Relaxed point defects in SnTe (P213)

Each is one defect in a periodic cell, named by the atoms that it adds and removes. Nearby atoms may have rearranged, and its site needn't be the most stable one. Unless it was free, the lattice is the bulk crystal's, which may come from another functional.

One interstitial H atom (HSn32Te32, charge +1), loosely relaxed in r2SCAN+rVV10:
65
Lattice="12.8033 0 0 0 12.8033 0 0 0 12.8033" pbc="T T T"
Te 2.529 5.707 0.029
Te 8.913 7.075 0.154
Sn 8.962 9.979 0.32
Sn 9.175 3.596 0.355
Sn 12.402 6.034 0.447
Sn 5.951 6.742 0.424
Te 6.22 3.793 0.73
Te 12.708 8.975 0.688
Te 5.694 0.067 2.53
Te 2.55 2.595 2.563
Te 3.745 9.034 2.638
Te 12.066 12.69 2.552
Sn 6.522 10.037 2.73
Sn 12.438 2.845 2.768
Sn 9.109 12.661 2.768
Sn 2.781 12.489 2.886
Sn 10.025 6.013 3.582
Sn 3.668 6.236 3.641
Sn 0.32 9.212 3.605
Te 9.027 2.666 3.74
Sn 6.209 3.636 3.68
Te 0.728 6.263 3.812
Te 7.115 6.455 3.874
Te 10.204 8.931 3.86
Te 0.023 2.524 5.691
Te 6.529 10.227 5.659
Sn 6.753 0.386 5.95
Sn 3.572 10.033 6.027
Sn 0.425 12.392 6.018
Sn 3.601 3.691 6.24
Te 10.267 12.033 6.223
Te 3.811 0.748 6.254
Sn 10.009 2.734 6.531
Te 10.222 5.662 6.545
Te 3.863 7.125 6.465
Sn 0.385 5.955 6.756
Sn 6.803 6.806 6.817
Sn 10.04 9.148 6.775
Te 6.415 3.882 7.133
Te 0.177 8.916 7.101
Te 7.097 0.216 8.914
Sn 10.018 0.292 8.928
Te 3.845 10.259 8.952
Te 0.699 12.705 8.965
Sn 12.666 2.747 9.099
Te 2.651 3.759 9.057
Sn 6.753 10.074 9.142
Sn 3.599 0.374 9.204
Sn 2.755 6.575 10.002
Sn 9.175 6.744 10.01
Sn 0.264 8.993 10.023
Sn 6.021 3.625 10.059
Te 8.947 3.842 10.231
Te 12.061 6.255 10.287
Te 5.676 6.578 10.254
Te 10.263 10.284 10.278
H 11.274 11.328 11.308
Te 6.259 10.271 12.047
Te 12.636 2.609 12.074
Sn 6.006 0.421 12.387
Sn 2.803 2.786 12.446
Sn 12.501 12.524 12.474
Sn 2.749 9.143 12.647
Te 8.943 0.689 12.724
Te 2.579 12.095 12.722

One interstitial H atom (HSn32Te32, charge -1), loosely relaxed in r2SCAN+rVV10:
65
Lattice="12.8033 0 0 0 12.8033 0 0 0 12.8033" pbc="T T T"
Te 2.492 5.59 0.04
Te 8.913 0.741 0.077
Te 8.947 7.168 0.235
Sn 9.372 10.186 0.18
Sn 9.213 3.69 0.416
Sn 12.358 5.95 0.384
Sn 6.002 6.811 0.457
Te 12.772 8.867 0.667
Te 6.27 3.858 0.789
H 8.447 10.879 1.934
Te 2.55 2.489 2.543
Te 12.016 12.537 2.535
Te 5.679 12.745 2.536
Sn 6.56 9.896 2.611
Sn 12.417 2.683 2.736
Te 3.622 8.985 2.656
Sn 2.731 12.37 2.846
Sn 8.993 12.626 2.908
Sn 3.606 6.211 3.625
Sn 0.369 9.155 3.632
Sn 9.981 6.103 3.668
Te 9.071 2.853 3.786
Sn 6.268 3.695 3.757
Te 0.665 6.182 3.823
Te 10.25 9.034 3.785
Te 7.068 6.535 3.943
Te 6.606 10.252 5.63
Te 0.054 2.568 5.664
Sn 0.436 12.417 5.949
Sn 6.872 0.398 5.998
Sn 3.657 10.053 6.046
Te 3.92 0.75 6.306
Sn 3.621 3.682 6.255
Te 10.322 12.163 6.325
Sn 10.02 2.808 6.545
Te 3.837 7.13 6.461
Te 10.214 5.805 6.63
Sn 10.101 9.194 6.727
Sn 0.375 6.036 6.781
Sn 6.77 6.846 6.877
Te 0.253 9.007 7.054
Te 6.424 3.903 7.184
Te 0.782 12.684 8.903
Te 7.21 0.165 8.956
Te 3.899 10.264 8.986
Sn 12.636 2.666 9.102
Te 2.628 3.734 9.056
Sn 6.82 10.027 9.099
Sn 10.172 0.105 9.171
Sn 3.681 0.376 9.245
Sn 2.723 6.541 10.041
Sn 0.14 9.174 10.045
Te 10.166 10.083 9.959
Sn 6.04 3.592 10.114
Sn 9.127 6.756 10.092
Te 8.961 3.818 10.282
Te 12.044 6.336 10.253
Te 5.658 6.532 10.303
Te 12.664 2.471 12.057
Te 6.524 10.276 12.075
Sn 6.022 0.369 12.424
Sn 2.796 2.674 12.42
Sn 12.418 12.317 12.395
Sn 2.793 9.036 12.647
Te 2.563 11.986 12.705

One interstitial H atom (HSn32Te32, atomic moments summing to 0.6 μB), loosely relaxed in r2SCAN+rVV10:
65
Lattice="12.8033 0 0 0 12.8033 0 0 0 12.8033" pbc="T T T"
Te 8.915 0.717 0.001
Te 2.505 5.607 0.039
Te 8.95 7.149 0.235
Sn 9.3 10.13 0.168
Sn 9.218 3.662 0.386
Sn 12.368 5.939 0.374
Sn 5.99 6.789 0.444
Te 12.744 8.87 0.681
Te 6.275 3.84 0.765
H 8.452 10.856 2.057
Te 5.702 0.01 2.54
Te 2.557 2.496 2.548
Te 12.012 12.539 2.536
Te 3.681 8.986 2.639
Sn 12.431 2.695 2.734
Sn 6.554 9.983 2.651
Sn 9.039 12.671 2.817
Sn 2.765 12.381 2.862
Sn 0.372 9.15 3.618
Sn 6.259 3.706 3.725
Sn 10.008 6.067 3.68
Sn 3.629 6.202 3.651
Te 9.07 2.784 3.765
Te 0.69 6.188 3.815
Te 10.244 8.981 3.83
Te 7.103 6.533 3.925
Te 6.605 10.264 5.633
Te 0.057 2.57 5.665
Sn 0.439 12.435 5.949
Sn 6.845 0.421 6.013
Sn 3.652 10.061 6.041
Te 3.898 0.752 6.301
Sn 3.614 3.686 6.259
Te 10.313 12.138 6.31
Te 3.839 7.141 6.468
Sn 10.038 2.777 6.564
Te 10.224 5.744 6.622
Sn 0.384 6.019 6.785
Sn 10.083 9.203 6.76
Sn 6.768 6.848 6.872
Te 0.221 8.983 7.086
Te 6.424 3.908 7.163
Te 0.77 12.682 8.905
Te 7.19 0.167 8.962
Te 3.898 10.262 8.979
Sn 12.647 2.676 9.106
Te 2.635 3.735 9.059
Sn 6.818 10.027 9.124
Sn 10.146 0.123 9.153
Sn 3.667 0.375 9.24
Sn 2.725 6.542 10.034
Sn 0.165 9.154 10.05
Te 10.166 10.106 10.047
Sn 6.036 3.606 10.093
Sn 9.128 6.766 10.084
Te 12.05 6.331 10.25
Te 8.962 3.835 10.263
Te 5.661 6.544 10.285
Te 12.656 2.493 12.058
Te 6.468 10.261 12.095
Sn 5.998 0.372 12.404
Sn 2.794 2.691 12.42
Sn 12.434 12.342 12.384
Sn 2.762 9.057 12.633
Te 2.568 12 12.719
